Relaxed structures from a DFT study of Zn at the coincidence interface of Cu(111) with Ru(0001)

They can include metastable forms and reference structures, such as a clean host or a free molecule. Learned potentials proposed many of the starting structures, and made any amorphous part.

A slab (Cu91Ru48Zn), relaxed in r2SCAN with the first 25 atoms held:
140
Lattice="8.8487 2.1895 0 -6.3205 6.5684 0 0 0 34.05" pbc="T T F"
Ru 1.866 1.82 12.896
Ru -0.639 2.51 12.896
Ru 6.286 2.876 12.884
Ru 3.737 3.631 12.874
Ru 1.248 4.398 12.884
Ru -1.245 5.075 12.879
Ru 5.706 5.415 12.874
Ru -3.764 5.81 12.884
Ru 3.176 6.228 12.874
Ru -6.305 6.564 12.896
Ru 0.625 6.947 12.879
Ru -1.93 7.631 12.879
Cu 0.414 1.442 15.114
Cu 5.542 1.466 15.132
Cu 0.399 5.747 15.132
Cu -2.17 5.871 15.132
Cu 3.009 1.429 15.15
Cu 1.751 3.516 15.176
Cu -0.872 3.696 15.15
Cu 6.798 3.752 15.176
Cu -4.779 5.815 15.176
Cu 1.633 7.959 15.15
Cu 4.342 3.646 15.269
Cu -3.458 3.742 15.269
Cu 2.887 5.697 15.269
Zn 2.52 8.736 4.472
Ru 3.359 2.175 6.508
Ru 0.83 2.906 6.506
Ru 7.758 3.292 6.493
Ru -1.7 3.629 6.507
Ru 5.254 3.996 6.51
Ru 2.728 4.725 6.511
Ru 0.198 5.453 6.504
Ru -2.327 6.185 6.505
Ru 4.629 6.546 6.509
Ru -4.816 6.928 6.492
Ru 2.087 7.241 6.493
Ru -0.438 8.008 6.503
Ru 1.889 1.81 8.618
Ru -0.644 2.538 8.618
Ru 6.305 2.904 8.612
Ru 3.78 3.632 8.603
Ru 1.255 4.359 8.598
Ru -1.275 5.088 8.597
Ru 5.675 5.455 8.596
Ru -3.799 5.819 8.612
Ru 3.152 6.182 8.612
Ru 0.622 6.913 8.604
Ru -1.906 7.647 8.591
Ru 2.519 8.741 8.603
Ru 3.363 2.171 10.777
Ru 0.832 2.906 10.778
Ru 7.786 3.261 10.773
Ru -1.693 3.63 10.777
Ru 5.254 3.991 10.79
Ru 2.727 4.733 10.79
Ru 0.201 5.461 10.755
Ru -2.317 6.186 10.754
Ru 4.636 6.55 10.786
Ru -4.849 6.915 10.771
Ru 2.1 7.285 10.767
Ru -0.431 8.005 10.752
Cu 1.681 0.729 17.213
Cu 0.393 2.889 17.214
Cu 8.015 2.883 17.212
Cu -0.877 5.095 17.229
Cu 0.42 7.249 17.23
Cu -2.094 7.295 17.229
Cu -2.122 2.916 17.258
Cu 2.962 2.894 17.258
Cu 5.521 2.888 17.27
Cu 1.644 5.047 17.27
Cu -3.395 5.136 17.271
Cu 4.206 5.086 17.315
Cu 2.929 7.26 17.257
Cu 6.75 2.15 19.31
Cu -0.855 2.154 19.299
Cu 1.67 2.17 19.299
Cu 4.213 2.168 19.316
Cu 0.392 4.344 19.309
Cu 2.933 4.349 19.332
Cu 5.475 4.348 19.333
Cu -2.125 4.357 19.316
Cu -5.899 6.544 19.299
Cu -0.852 6.542 19.304
Cu 1.676 6.531 19.315
Cu 4.205 6.55 19.333
Cu -3.378 6.564 19.31
Cu 0.409 1.426 21.369
Cu 2.936 1.433 21.376
Cu 5.468 1.426 21.375
Cu -3.383 3.616 21.387
Cu -0.86 3.612 21.375
Cu 1.666 3.616 21.379
Cu 4.201 3.616 21.387
Cu 6.733 3.611 21.379
Cu -4.645 5.811 21.379
Cu -2.121 5.809 21.375
Cu 0.406 5.804 21.375
Cu 2.937 5.806 21.387
Cu 1.679 7.993 21.375
Cu 1.67 0.697 23.44
Cu -2.123 2.883 23.444
Cu 0.404 2.884 23.44
Cu 2.932 2.886 23.444
Cu 5.463 2.884 23.444
Cu 7.992 2.884 23.441
Cu -3.386 5.076 23.444
Cu -0.86 5.073 23.439
Cu 1.668 5.074 23.443
Cu 4.198 5.075 23.449
Cu -2.123 7.265 23.439
Cu 0.407 7.263 23.439
Cu 2.935 7.265 23.445
Cu -0.861 2.146 25.5
Cu 1.666 2.148 25.499
Cu 4.195 2.147 25.499
Cu 6.724 2.147 25.499
Cu -2.126 4.337 25.5
Cu 0.402 4.336 25.498
Cu 2.93 4.337 25.502
Cu 5.459 4.336 25.502
Cu -5.917 6.527 25.5
Cu -3.389 6.527 25.498
Cu -0.861 6.526 25.497
Cu 1.667 6.526 25.499
Cu 4.196 6.527 25.502
Cu 0.403 1.415 27.542
Cu 2.931 1.415 27.541
Cu 5.459 1.414 27.54
Cu -3.389 3.604 27.543
Cu -0.861 3.604 27.541
Cu 1.666 3.604 27.542
Cu 4.195 3.604 27.543
Cu 6.723 3.603 27.543
Cu -4.653 5.794 27.542
Cu -2.125 5.794 27.54
Cu 0.403 5.793 27.54
Cu 2.931 5.794 27.543
Cu 1.667 7.983 27.541
